Relaxed structures from a DFT study of P substituting for Al at the (101)[010] symmetric tilt grain boundary in θ-CuAl2

They can include metastable forms and reference structures, such as a clean host or a free molecule. Learned potentials proposed many of the starting structures, and made any amorphous part.

A periodic cell (Al63Cu32P), relaxed in r2SCAN:
96
Lattice="12.0028 0 0 0 12.0028 0 0 0 9.5995" pbc="T T T"
Al 8.05 0.96 0.001
Al 5.032 2.063 0.001
Al 5.048 8.048 -0.001
Al 11.07 8.035 -0.001
Al 3.982 11.031 0
Cu 0 0.032 1.189
Cu 6.002 0.012 1.2
Cu 2.948 3.004 1.187
Cu 9.035 3.003 1.191
Cu 0.005 5.949 1.188
Cu 6.011 6.008 1.201
Cu 3.008 9.011 1.204
Cu 9.016 9.004 1.199
Al 3.948 0.959 2.4
Al 9.971 0.968 2.383
Al 6.947 2.057 2.389
Al 5.024 3.961 2.39
Al 2.038 5.036 2.384
Al 8.045 5.045 2.402
Al 3.956 6.954 2.402
Al 9.966 6.951 2.401
Al 0.96 8.025 2.393
Al 6.963 8.052 2.402
Al 11.062 9.946 2.389
Al 5.052 9.963 2.406
Al 2.041 11.046 2.403
Al 8.049 11.051 2.403
Al 0.946 2.014 2.465
Al 11.018 3.942 2.465
Cu 6.001 0.004 3.6
Cu 2.987 3.003 3.594
Cu 8.975 2.99 3.6
Cu 0.004 5.985 3.596
Cu 5.997 6.002 3.599
Cu 3.002 8.997 3.599
Cu 9.008 9.003 3.598
Cu 11.992 11.977 3.598
Al 2.047 0.934 4.799
Al 8.041 0.949 4.801
Al 5.028 2.048 4.799
Al 11.029 2.026 4.798
Al 0.937 3.936 4.8
Al 6.937 3.95 4.796
Al 3.951 5.046 4.793
Al 9.94 5.048 4.798
Al 2.043 6.952 4.798
Al 8.044 6.96 4.797
Al 11.053 8.028 4.799
Al 5.06 8.06 4.798
Al 0.948 9.937 4.797
Al 6.962 9.962 4.799
Al 3.959 11.047 4.8
Al 9.954 11.042 4.797
Cu 6.001 0.005 5.999
Cu 2.985 3.006 6.001
Cu 8.973 2.993 5.996
Cu 0.005 5.984 6.003
Cu 5.996 6.001 5.997
Cu 3.001 8.997 5.999
Cu 9.007 9.002 5.997
Cu 11.994 11.975 5.996
Al 0.946 2.011 7.129
Al 11.017 3.944 7.13
Al 3.948 0.958 7.195
Al 9.968 0.966 7.208
Al 6.948 2.056 7.209
Al 5.024 3.963 7.203
Al 2.036 5.038 7.221
Al 8.046 5.045 7.196
Al 3.952 6.953 7.197
Al 9.964 6.95 7.196
Al 0.961 8.025 7.204
Al 6.963 8.053 7.193
Al 11.061 9.946 7.206
Al 5.052 9.962 7.193
Al 2.04 11.047 7.194
Al 8.05 11.051 7.193
Cu 6.002 0.014 8.399
Cu 12.001 0.033 8.404
Cu 2.951 3.002 8.409
Cu 9.036 3.001 8.405
Cu 0.004 5.951 8.411
Cu 6.009 6.009 8.392
Cu 3.009 9.012 8.395
Cu 9.017 9.002 8.397
Al 2.08 0.894 9.596
Al 11.2 2.201 9.598
P 0.973 3.97 9.593
Al 6.966 3.959 9.597
Al 3.996 5.068 9.597
Al 9.899 5.083 9.598
Al 2.067 6.998 9.598
Al 8.028 6.982 9.598
Al 0.961 9.968 9.598
Al 6.963 9.963 9.596
Al 9.963 11.052 9.598

A periodic cell (Al63Cu32P), relaxed in r2SCAN:
96
Lattice="12.0028 0 0 0 12.0028 0 0 0 9.5995" pbc="T T T"
Al 2.091 0.907 0.031
Al 8.055 0.96 0.012
Al 5.044 2.053 0.007
Al 6.965 3.957 0.009
Al 3.979 5.045 0.029
Al 9.919 5.086 0.025
Al 2.051 6.973 0.028
Al 8.031 6.978 0.021
Al 5.055 8.045 0.024
Al 11.065 8.034 0.004
Al 0.964 9.956 0.006
Al 6.967 9.959 0.016
Al 3.988 11.025 0.02
Al 9.97 11.049 0.011
Al 11.072 2.061 0.068
Cu 0.015 0.022 1.209
Cu 6.022 0.005 1.215
Cu 3.029 2.978 1.207
Cu 9.035 3.01 1.21
Cu 6.004 6.005 1.221
Cu 11.99 6.019 1.205
Cu 3.012 8.994 1.221
Cu 9.017 9.016 1.216
Al 3.977 0.943 2.408
Al 9.961 0.951 2.428
Al 6.982 2.045 2.414
Al 0.977 2.053 2.444
Al 5.073 3.952 2.411
Al 11.07 3.962 2.444
Al 2.034 5.023 2.358
Al 8.047 5.045 2.411
Al 3.962 6.95 2.438
Al 9.961 6.971 2.411
Al 0.957 8.062 2.411
Al 6.968 8.055 2.418
Al 5.064 9.959 2.419
Al 11.058 9.971 2.418
Al 2.05 11.04 2.412
Al 8.051 11.045 2.424
Cu 0.011 0.003 3.614
Cu 6.015 0.004 3.617
Cu 3.025 3.009 3.587
Cu 9.013 3.006 3.615
Cu 0.019 6.013 3.586
Cu 6.016 6.008 3.619
Cu 3.016 9.007 3.617
Cu 9.015 9.007 3.617
Al 2.088 0.931 4.76
Al 8.055 0.957 4.822
Al 5.063 2.047 4.801
Al 11.069 2.058 4.783
Al 0.986 3.977 4.794
Al 6.957 3.954 4.805
Al 3.976 5.048 4.787
Al 9.948 5.083 4.757
Al 2.058 6.963 4.787
Al 8.049 6.975 4.819
Al 5.072 8.064 4.812
Al 11.06 8.05 4.8
Al 0.963 9.953 4.803
Al 6.971 9.963 4.811
Al 3.98 11.042 4.818
Al 9.969 11.05 4.82
Cu 6.014 0.003 6.018
Cu 3.028 3.003 5.984
Cu 8.994 2.997 6.005
Cu 0.014 6.017 5.984
Cu 6.015 6.002 6.016
Cu 3.009 9.005 6.014
Cu 9.017 9.007 6.018
Cu 0.003 11.988 6.005
Al 1.013 1.964 7.075
Al 10.977 4 7.074
Al 2.126 5.117 7.119
Al 3.956 0.964 7.206
Al 9.959 0.95 7.227
Al 6.953 2.057 7.224
Al 5.034 3.966 7.213
Al 8.052 5.053 7.217
Al 9.979 6.946 7.202
Al 4.006 6.997 7.218
Al 0.974 8.024 7.215
Al 6.967 8.05 7.216
Al 11.07 9.946 7.223
Al 5.058 9.958 7.214
Al 2.054 11.044 7.214
Al 8.054 11.047 7.219
Cu 0.011 0.016 8.411
Cu 6.002 0.009 8.415
Cu 2.939 3.025 8.415
Cu 9.027 3.005 8.41
Cu 0.032 5.931 8.415
Cu 6.012 6.002 8.416
Cu 3.009 9.006 8.416
Cu 9.02 8.991 8.415
P 0.688 3.68 8.826

A periodic cell (Al111Cu56P), relaxed in r2SCAN with the first 28 atoms held:
168
Lattice="9.0021 -3.8423 0 6.0014 7.6847 0 0 0 26.5595" pbc="T T T"
Cu 6.043 -1.487 0
Al 4.078 0.1 0
Al 10.079 0.101 0
Al 1.006 0.968 0
Al 7.007 0.969 0
Cu 3.042 2.355 0
Cu 9.043 2.356 0
Al 7.079 3.943 0
Al 13.08 3.943 0
Al 4.006 4.811 0
Al 10.007 4.811 0
Cu 6.042 6.198 0
Al 8.067 -1.391 1.569
Al 5.066 2.451 1.569
Al 11.068 2.452 1.569
Al 8.067 6.294 1.569
Cu 8.968 -3.787 1.955
Cu 5.968 0.055 1.955
Cu 11.969 0.055 1.955
Cu 8.968 3.897 1.955
Cu 8.968 -3.787 24.604
Cu 5.968 0.055 24.604
Cu 11.969 0.055 24.604
Cu 8.968 3.897 24.604
Al 8.067 -1.391 24.991
Al 5.066 2.451 24.991
Al 11.068 2.452 24.991
Al 8.067 6.294 24.991
Al 2.1 1.588 2.368
Al 8.103 1.586 2.372
Al 5.101 5.428 2.371
Al 11.102 5.429 2.368
Al 3.968 0.08 3.513
Al 9.969 0.076 3.514
Al 6.97 3.919 3.514
Al 12.968 3.92 3.51
Cu 9.003 -2.259 3.821
Cu 6.004 1.586 3.818
Cu 12.003 1.582 3.821
Cu 9.004 5.428 3.818
Al 6.96 -0.762 4.179
Al 3.961 3.081 4.177
Al 9.958 3.079 4.178
Al 6.961 6.923 4.176
Al 2.054 1.587 5.376
Al 8.05 1.586 5.374
Al 5.052 5.427 5.375
Al 11.049 5.425 5.378
Cu 3.003 -0.761 5.707
Cu 9.006 -0.767 5.712
Cu 6.002 3.081 5.71
Cu 12.007 3.075 5.706
Al 8.058 -3.115 6.05
Al 5.049 0.742 6.047
Al 8.053 4.579 6.047
Al 11.063 0.729 6.053
Al 6.958 -0.76 7.23
Al 9.962 3.084 7.247
Al 3.963 3.085 7.266
Al 6.964 6.918 7.252
Cu 3.005 0.747 7.591
Cu 9.019 0.747 7.581
Cu 6.009 4.582 7.59
Cu 12.014 4.569 7.588
Al 3.963 -1.605 7.918
Al 9.971 -1.601 7.924
Al 6.982 2.248 7.911
Al 12.951 2.211 7.933
Al 8.061 -3.11 9.098
Al 5.074 0.742 9.06
Al 8.058 4.592 9.108
Al 11.036 0.724 9.171
Cu 6.016 -1.606 9.463
Cu 9.019 2.244 9.478
Cu 3.005 2.257 9.497
Cu 5.989 6.064 9.485
Al 2.04 -0.076 9.786
Al 8.042 -0.083 9.756
Al 5.018 3.739 9.821
Al 11.048 3.745 9.785
Al 3.918 -1.572 10.91
Al 9.899 -1.562 10.937
Al 6.937 2.253 10.905
Al 12.9 2.221 10.952
Cu 6.072 -0.063 11.316
Cu 9.053 3.801 11.33
Cu 6.051 7.63 11.317
Cu 2.977 3.717 11.499
Al 4.112 1.454 11.599
Al 7.014 -2.415 11.692
Al 6.959 5.228 11.693
Al 9.957 1.434 11.757
Cu 9.019 -2.321 13.286
Al 5.106 -1.023 13.284
Al 1.796 -0.273 13.313
Al 7.938 -0.074 13.292
Cu 5.977 1.483 13.286
Cu 12.007 1.562 13.285
P 2.302 2.15 13.284
Al 7.987 2.921 13.283
Al 14.019 2.916 13.285
Al 5.017 3.798 13.29
Al 10.959 3.779 13.299
Cu 9.023 5.353 13.286
Al 9.954 1.426 14.817
Al 7.006 -2.421 14.877
Al 6.944 5.211 14.879
Al 4.093 1.436 14.964
Cu 2.976 3.717 15.072
Cu 9.049 3.801 15.242
Cu 6.068 -0.06 15.255
Cu 6.043 7.632 15.26
Al 9.896 -1.552 15.625
Al 12.898 2.227 15.617
Al 3.912 -1.566 15.654
Al 6.936 2.256 15.659
Al 5.017 3.742 16.744
Al 2.036 -0.071 16.777
Al 8.042 -0.082 16.808
Al 11.048 3.747 16.777
Cu 6.012 -1.601 17.104
Cu 9.018 2.247 17.092
Cu 3.004 2.26 17.072
Cu 5.988 6.067 17.087
Al 11.035 0.728 17.401
Al 8.055 -3.107 17.471
Al 5.069 0.745 17.506
Al 8.054 4.594 17.461
Al 3.964 -1.601 18.649
Al 9.97 -1.598 18.641
Al 12.952 2.218 18.637
Al 6.983 2.253 18.655
Cu 3.002 0.748 18.974
Cu 9.017 0.747 18.984
Cu 6.005 4.583 18.976
Cu 12.01 4.572 18.976
Al 6.961 -0.761 19.336
Al 3.962 3.087 19.302
Al 9.965 3.086 19.321
Al 6.963 6.922 19.314
Al 8.051 -3.111 20.514
Al 5.046 0.739 20.518
Al 11.058 0.733 20.513
Al 8.049 4.583 20.516
Cu 3 -0.759 20.857
Cu 9.005 -0.765 20.853
Cu 6 3.083 20.855
Cu 12.005 3.078 20.859
Al 2.045 1.587 21.185
Al 8.044 1.583 21.19
Al 5.044 5.427 21.187
Al 11.045 5.424 21.186
Al 6.96 -0.764 22.382
Al 3.959 3.082 22.384
Al 9.959 3.082 22.381
Al 6.96 6.924 22.384
Cu 9.001 -2.259 22.741
Cu 6 1.586 22.743
Cu 12.001 1.585 22.742
Cu 9.001 5.428 22.744
Al 9.97 0.073 23.049
Al 3.966 0.078 23.054
Al 6.966 3.921 23.054
Al 12.967 3.922 23.054
Al 2.099 1.586 24.192
Al 8.102 1.583 24.19
Al 5.099 5.428 24.192
Al 11.099 5.429 24.194

A periodic cell (Al111Cu56P), relaxed in r2SCAN with the first 28 atoms held:
168
Lattice="9.0021 -3.8423 0 6.0014 7.6847 0 0 0 26.5595" pbc="T T T"
Cu 6.043 -1.487 0
Al 4.078 0.1 0
Al 10.079 0.101 0
Al 1.006 0.968 0
Al 7.007 0.969 0
Cu 3.042 2.355 0
Cu 9.043 2.356 0
Al 7.079 3.943 0
Al 13.08 3.943 0
Al 4.006 4.811 0
Al 10.007 4.811 0
Cu 6.042 6.198 0
Al 8.067 -1.391 1.569
Al 5.066 2.451 1.569
Al 11.068 2.452 1.569
Al 8.067 6.294 1.569
Cu 8.968 -3.787 1.955
Cu 5.968 0.055 1.955
Cu 11.969 0.055 1.955
Cu 8.968 3.897 1.955
Cu 8.968 -3.787 24.604
Cu 5.968 0.055 24.604
Cu 11.969 0.055 24.604
Cu 8.968 3.897 24.604
Al 8.067 -1.391 24.991
Al 5.066 2.451 24.991
Al 11.068 2.452 24.991
Al 8.067 6.294 24.991
Al 2.099 1.59 2.364
Al 8.099 1.591 2.364
Al 5.1 5.431 2.365
Al 11.101 5.431 2.366
Al 3.964 0.081 3.497
Al 9.968 0.084 3.496
Al 6.964 3.926 3.502
Al 12.969 3.922 3.5
Cu 9.001 -2.253 3.806
Cu 6.002 1.592 3.81
Cu 12.003 1.588 3.81
Cu 8.997 5.431 3.805
Al 6.957 -0.757 4.172
Al 3.96 3.089 4.175
Al 9.959 3.085 4.168
Al 6.955 6.926 4.171
Al 2.051 1.591 5.356
Al 8.05 1.594 5.358
Al 5.048 5.435 5.367
Al 11.043 5.429 5.355
Cu 2.997 -0.76 5.687
Cu 9.009 -0.757 5.686
Cu 6.005 3.087 5.698
Cu 12.003 3.082 5.69
Al 8.052 -3.103 6.028
Al 5.047 0.743 6.026
Al 11.058 0.74 6.035
Al 8.05 4.587 6.038
Al 6.964 -0.753 7.204
Al 3.965 3.094 7.229
Al 9.958 3.087 7.226
Al 6.961 6.933 7.233
Cu 3.008 0.744 7.559
Cu 9.017 0.758 7.554
Cu 6.008 4.597 7.573
Cu 12.007 4.585 7.553
Al 3.951 -1.611 7.896
Al 9.981 -1.587 7.893
Al 12.962 2.243 7.905
Al 6.978 2.253 7.902
Al 8.066 -3.09 9.065
Al 5.059 0.737 9.053
Al 11.046 0.74 9.116
Al 8.044 4.6 9.113
Cu 6.01 -1.608 9.427
Cu 3.037 2.246 9.443
Cu 9.015 2.24 9.47
Cu 6.002 6.106 9.467
Al 8.047 -0.105 9.718
Al 2.042 -0.074 9.761
Al 11.033 3.746 9.753
Al 5.065 3.754 9.766
Al 3.902 -1.602 10.905
Al 9.953 -1.571 10.864
Al 6.915 2.219 10.881
Al 12.914 2.249 10.904
Cu 6.001 -0.099 11.268
Cu 0.033 0.011 11.335
Cu 3.077 3.777 11.325
Cu 9.022 3.773 11.335
Al 6.833 -2.567 11.638
Al 9.894 1.329 11.704
Al 4.044 1.406 11.684
Al 6.958 5.338 11.694
Cu 8.893 -2.168 13.282
Al 5.096 -1.073 13.284
Al 1.862 -0.049 13.299
P 8.373 0.201 13.277
Cu 6.154 1.326 13.288
Cu 11.968 1.466 13.284
Al 2.153 2.749 13.281
Al 13.937 2.985 13.282
Al 7.762 3.149 13.282
Al 4.969 3.708 13.292
Al 10.826 3.664 13.286
Cu 8.977 5.393 13.283
Al 6.842 -2.555 14.931
Al 9.89 1.323 14.858
Al 4.025 1.389 14.884
Al 6.951 5.329 14.873
Cu 0.026 0.009 15.234
Cu 3.069 3.775 15.244
Cu 9.018 3.774 15.234
Cu 5.99 -0.097 15.307
Al 3.899 -1.601 15.66
Al 9.947 -1.57 15.697
Al 6.908 2.22 15.684
Al 12.912 2.25 15.653
Al 2.039 -0.073 16.8
Al 8.04 -0.109 16.842
Al 11.031 3.748 16.808
Al 5.059 3.755 16.797
Cu 6.004 -1.61 17.142
Cu 3.032 2.245 17.122
Cu 9.011 2.24 17.093
Cu 5.999 6.105 17.098
Al 8.059 -3.09 17.502
Al 5.05 0.737 17.516
Al 11.043 0.74 17.45
Al 8.041 4.6 17.454
Al 3.952 -1.609 18.671
Al 9.977 -1.59 18.672
Al 6.976 2.25 18.662
Al 12.964 2.24 18.661
Cu 3.004 0.742 19.004
Cu 9.014 0.755 19.006
Cu 6.006 4.595 18.991
Cu 12.004 4.581 19.01
Al 3.968 3.089 19.335
Al 9.959 3.085 19.338
Al 6.962 6.931 19.331
Al 6.968 -0.755 19.357
Al 8.048 -3.102 20.535
Al 5.047 0.736 20.534
Al 11.054 0.739 20.527
Al 8.05 4.586 20.522
Cu 2.998 -0.76 20.877
Cu 9.01 -0.758 20.877
Cu 6.005 3.085 20.865
Cu 12.002 3.081 20.876
Al 2.05 1.59 21.206
Al 8.046 1.588 21.202
Al 5.044 5.43 21.195
Al 11.043 5.43 21.209
Al 6.96 -0.757 22.389
Al 3.963 3.084 22.39
Al 9.959 3.083 22.393
Al 6.956 6.927 22.388
Cu 9.001 -2.254 22.756
Cu 6.002 1.59 22.751
Cu 12.003 1.585 22.752
Cu 8.996 5.43 22.756
Al 3.968 0.08 23.063
Al 9.967 0.08 23.067
Al 6.963 3.924 23.063
Al 12.967 3.921 23.065
Al 2.103 1.587 24.198
Al 8.101 1.586 24.198
Al 5.101 5.427 24.198
Al 11.101 5.43 24.197

A periodic cell (Al111Cu56P), relaxed in r2SCAN with the first 28 atoms held:
168
Lattice="9.0021 -3.8423 0 6.0014 7.6847 0 0 0 26.5595" pbc="T T T"
Cu 6.043 -1.487 0
Al 4.078 0.1 0
Al 10.079 0.101 0
Al 1.006 0.968 0
Al 7.007 0.969 0
Cu 3.042 2.355 0
Cu 9.043 2.356 0
Al 7.079 3.943 0
Al 13.08 3.943 0
Al 4.006 4.811 0
Al 10.007 4.811 0
Cu 6.042 6.198 0
Al 8.067 -1.391 1.569
Al 5.066 2.451 1.569
Al 11.068 2.452 1.569
Al 8.067 6.294 1.569
Cu 8.968 -3.787 1.955
Cu 5.968 0.055 1.955
Cu 11.969 0.055 1.955
Cu 8.968 3.897 1.955
Cu 8.968 -3.787 24.604
Cu 5.968 0.055 24.604
Cu 11.969 0.055 24.604
Cu 8.968 3.897 24.604
Al 8.067 -1.391 24.991
Al 5.066 2.451 24.991
Al 11.068 2.452 24.991
Al 8.067 6.294 24.991
Al 2.096 1.588 2.369
Al 8.104 1.582 2.368
Al 5.099 5.43 2.366
Al 11.106 5.426 2.367
Al 3.96 0.076 3.502
Al 9.965 0.078 3.522
Al 6.965 3.921 3.503
Al 12.968 3.913 3.51
Cu 9 -2.256 3.822
Cu 6.003 1.582 3.815
Cu 12 1.586 3.815
Cu 9.006 5.417 3.818
Al 6.959 -0.762 4.177
Al 3.956 3.081 4.172
Al 9.952 3.066 4.187
Al 6.963 6.922 4.172
Al 2.055 1.576 5.357
Al 8.041 1.57 5.396
Al 5.045 5.431 5.364
Al 11.058 5.423 5.372
Cu 3.009 -0.781 5.704
Cu 8.996 -0.767 5.726
Cu 5.999 3.082 5.69
Cu 11.991 3.076 5.713
Al 8.049 -3.116 6.045
Al 5.055 0.731 6.039
Al 8.057 4.562 6.047
Al 11.046 0.729 6.054
Al 3.965 3.074 7.237
Al 6.965 6.921 7.232
Al 6.963 -0.753 7.266
Al 9.957 3.067 7.265
Cu 3.015 0.732 7.569
Cu 8.997 0.705 7.642
Cu 6.01 4.588 7.57
Cu 12.013 4.591 7.594
Al 9.993 -1.658 7.867
Al 3.986 -1.603 7.929
Al 12.993 2.242 7.894
Al 6.932 2.261 7.895
Al 8.076 -3.163 9.063
Al 5.002 0.767 9.109
Al 11.117 0.777 9.074
Al 8.071 4.569 9.1
Cu 6.081 -1.585 9.484
Cu 9.005 2.197 9.503
Cu 2.964 2.255 9.472
Cu 6.04 6.058 9.478
Al 2.045 -0.072 9.778
P 8.058 -0.054 9.84
Al 5.033 3.744 9.769
Al 11.058 3.748 9.78
Al 9.787 -1.496 10.827
Al 3.941 -1.582 10.899
Al 6.911 2.244 10.909
Al 12.941 2.247 10.916
Cu 6.127 -0.074 11.324
Cu 3.022 3.793 11.314
Cu 9.055 3.793 11.321
Cu 6.048 7.66 11.304
Al 3.965 1.402 11.706
Al 6.964 5.242 11.716
Al 6.876 -2.556 11.76
Al 10.047 1.492 11.762
Cu 8.959 -2.347 13.247
Al 10.967 -0.947 13.242
Al 5.013 -0.942 13.273
Al 1.944 -0.086 13.28
Cu 5.994 1.479 13.265
Cu 12.018 1.493 13.299
Al 8.014 2.882 13.276
Al 14.057 2.861 13.279
Al 4.954 3.735 13.274
Cu 8.99 5.341 13.271
Al 7.967 -0.085 13.442
Al 10.942 3.746 13.368
Al 3.956 1.394 14.835
Al 6.959 -2.454 14.861
Al 9.968 1.402 14.857
Al 6.968 5.247 14.852
Cu 6.041 -0.051 15.247
Cu 3.05 3.774 15.221
Cu 9.047 3.798 15.24
Cu 6.053 7.64 15.237
Al 3.924 -1.58 15.641
Al 9.924 -1.585 15.632
Al 6.922 2.261 15.641
Al 12.925 2.258 15.639
Al 2.051 -0.08 16.778
Al 8.055 -0.082 16.776
Al 5.053 3.76 16.778
Al 11.052 3.762 16.781
Cu 6.019 -1.59 17.098
Cu 3.016 2.253 17.086
Cu 9.018 2.254 17.093
Cu 6.017 6.094 17.092
Al 11.058 0.753 17.45
Al 8.06 -3.084 17.456
Al 5.055 0.758 17.456
Al 8.062 4.603 17.461
Al 3.974 -1.589 18.648
Al 9.975 -1.59 18.647
Al 6.973 2.251 18.649
Al 12.975 2.252 18.646
Cu 3.012 0.755 18.976
Cu 9.014 0.754 18.978
Cu 6.013 4.596 18.979
Cu 12.016 4.595 18.98
Al 6.969 -0.746 19.321
Al 3.969 3.095 19.318
Al 9.967 3.097 19.321
Al 6.967 6.94 19.32
Al 8.054 -3.096 20.518
Al 5.051 0.748 20.514
Al 11.054 0.746 20.515
Al 8.051 4.59 20.518
Cu 3.006 -0.752 20.857
Cu 9.008 -0.753 20.857
Cu 6.006 3.09 20.859
Cu 12.007 3.088 20.857
Al 2.046 1.592 21.189
Al 8.048 1.591 21.188
Al 5.048 5.436 21.19
Al 11.05 5.435 21.189
Al 6.964 -0.754 22.383
Al 3.962 3.088 22.382
Al 9.963 3.088 22.382
Al 6.963 6.931 22.382
Cu 9.003 -2.25 22.747
Cu 6.002 1.591 22.746
Cu 12.003 1.592 22.746
Cu 9.003 5.435 22.747
Al 3.968 0.084 23.054
Al 9.969 0.084 23.054
Al 6.968 3.926 23.056
Al 12.97 3.926 23.053
Al 2.101 1.586 24.193
Al 8.101 1.587 24.193
Al 5.1 5.429 24.194
Al 11.103 5.429 24.194

A periodic cell (Al111Cu56P), relaxed in r2SCAN with the first 28 atoms held:
168
Lattice="9.0021 -3.8423 0 6.0014 7.6847 0 0 0 26.5595" pbc="T T T"
Cu 6.043 -1.487 0
Al 4.078 0.1 0
Al 10.079 0.101 0
Al 1.006 0.968 0
Al 7.007 0.969 0
Cu 3.042 2.355 0
Cu 9.043 2.356 0
Al 7.079 3.943 0
Al 13.08 3.943 0
Al 4.006 4.811 0
Al 10.007 4.811 0
Cu 6.042 6.198 0
Al 8.067 -1.391 1.569
Al 5.066 2.451 1.569
Al 11.068 2.452 1.569
Al 8.067 6.294 1.569
Cu 8.968 -3.787 1.955
Cu 5.968 0.055 1.955
Cu 11.969 0.055 1.955
Cu 8.968 3.897 1.955
Cu 8.968 -3.787 24.604
Cu 5.968 0.055 24.604
Cu 11.969 0.055 24.604
Cu 8.968 3.897 24.604
Al 8.067 -1.391 24.991
Al 5.066 2.451 24.991
Al 11.068 2.452 24.991
Al 8.067 6.294 24.991
Al 2.106 1.584 2.365
Al 8.107 1.584 2.363
Al 5.106 5.429 2.361
Al 11.106 5.428 2.364
Al 3.971 0.077 3.506
Al 9.97 0.074 3.5
Al 6.972 3.92 3.505
Al 12.97 3.919 3.503
Cu 9.009 -2.258 3.806
Cu 6.01 1.581 3.811
Cu 12.01 1.582 3.803
Cu 9.007 5.426 3.811
Al 6.965 -0.768 4.168
Al 3.97 3.083 4.169
Al 9.965 3.075 4.171
Al 6.969 6.923 4.17
Al 2.06 1.579 5.361
Al 8.058 1.572 5.367
Al 5.066 5.421 5.361
Al 11.058 5.415 5.357
Cu 3.017 -0.768 5.697
Cu 9.012 -0.776 5.696
Cu 6.015 3.071 5.691
Cu 12.016 3.062 5.69
Al 8.066 -3.124 6.029
Al 5.071 0.725 6.045
Al 11.066 0.717 6.027
Al 8.07 4.567 6.041
Al 6.975 -0.775 7.236
Al 3.986 3.073 7.232
Al 9.974 3.056 7.213
Al 6.984 6.922 7.229
Cu 3.024 0.743 7.572
Cu 9.021 0.722 7.579
Cu 6.037 4.57 7.573
Cu 12.037 4.577 7.554
Al 3.983 -1.593 7.895
Al 9.977 -1.628 7.901
Al 6.977 2.224 7.905
Al 12.986 2.209 7.888
Al 11.086 0.711 9.047
Al 8.074 -3.098 9.088
Al 5.062 0.744 9.112
Al 8.086 4.582 9.094
Cu 6.069 6.084 9.447
Cu 6.015 -1.606 9.485
Cu 3.024 2.243 9.47
Cu 9.021 2.215 9.476
Al 10.991 3.863 9.663
Al 2.059 -0.079 9.78
Al 8.04 -0.121 9.76
Al 5.067 3.739 9.767
Al 3.91 -1.569 10.944
Al 9.945 -1.606 10.923
Al 13.088 2.236 10.872
Al 6.925 2.26 10.935
Cu 6.056 -0.035 11.343
P 10.709 2.078 11.309
Cu 3.062 3.795 11.333
Cu 9.027 3.793 11.332
Cu 6.045 7.63 11.339
Al 7.142 -2.248 11.701
Al 3.97 1.375 11.706
Al 6.971 5.246 11.741
Cu 9.022 -2.314 13.321
Al 5.086 -1.02 13.304
Al 11.092 -1.03 13.298
Al 1.94 -0.117 13.314
Cu 5.977 1.491 13.301
Cu 11.939 1.513 13.305
Al 8.049 2.829 13.312
Al 13.959 2.958 13.299
Al 4.94 3.766 13.289
Cu 9.011 5.314 13.298
Al 7.947 -0.076 13.581
Al 11.006 3.791 13.714
Al 6.922 5.234 14.842
Al 7.006 -2.395 14.932
Al 3.953 1.407 14.89
Al 9.906 1.362 14.925
Cu 5.995 -0.032 15.292
Cu 3.036 3.808 15.255
Cu 9 3.806 15.286
Cu 6.048 7.633 15.258
Al 3.898 -1.56 15.668
Al 9.917 -1.569 15.669
Al 6.887 2.282 15.674
Al 12.908 2.276 15.669
Al 2.036 -0.063 16.806
Al 8.027 -0.068 16.799
Al 5.03 3.778 16.801
Al 11.026 3.775 16.811
Cu 5.997 -1.573 17.141
Cu 2.999 2.27 17.123
Cu 8.992 2.264 17.13
Cu 6.007 6.105 17.113
Al 8.045 -3.081 17.485
Al 5.038 0.779 17.498
Al 11.035 0.768 17.479
Al 8.038 4.615 17.492
Al 3.958 -1.581 18.677
Al 9.963 -1.58 18.667
Al 6.958 2.266 18.67
Al 12.959 2.258 18.666
Cu 2.998 0.764 19.004
Cu 8.993 0.758 19.002
Cu 5.992 4.611 19
Cu 11.998 4.601 19.003
Al 3.96 3.103 19.341
Al 9.95 3.1 19.346
Al 6.962 6.947 19.336
Al 6.951 -0.737 19.354
Al 8.041 -3.091 20.53
Al 5.039 0.761 20.534
Al 11.038 0.753 20.529
Al 8.04 4.601 20.527
Cu 2.996 -0.744 20.876
Cu 8.999 -0.75 20.872
Cu 6 3.101 20.874
Cu 11.998 3.094 20.872
Al 2.04 1.599 21.209
Al 8.038 1.597 21.203
Al 5.04 5.443 21.205
Al 11.039 5.439 21.206
Al 6.956 -0.75 22.39
Al 3.957 3.091 22.39
Al 9.957 3.088 22.391
Al 6.957 6.934 22.39
Cu 8.996 -2.248 22.754
Cu 5.998 1.597 22.755
Cu 11.998 1.593 22.752
Cu 8.998 5.437 22.753
Al 3.963 0.088 23.069
Al 9.964 0.085 23.066
Al 6.963 3.932 23.067
Al 12.963 3.926 23.069
Al 2.096 1.589 24.198
Al 8.098 1.589 24.197
Al 5.096 5.432 24.198
Al 11.097 5.433 24.199
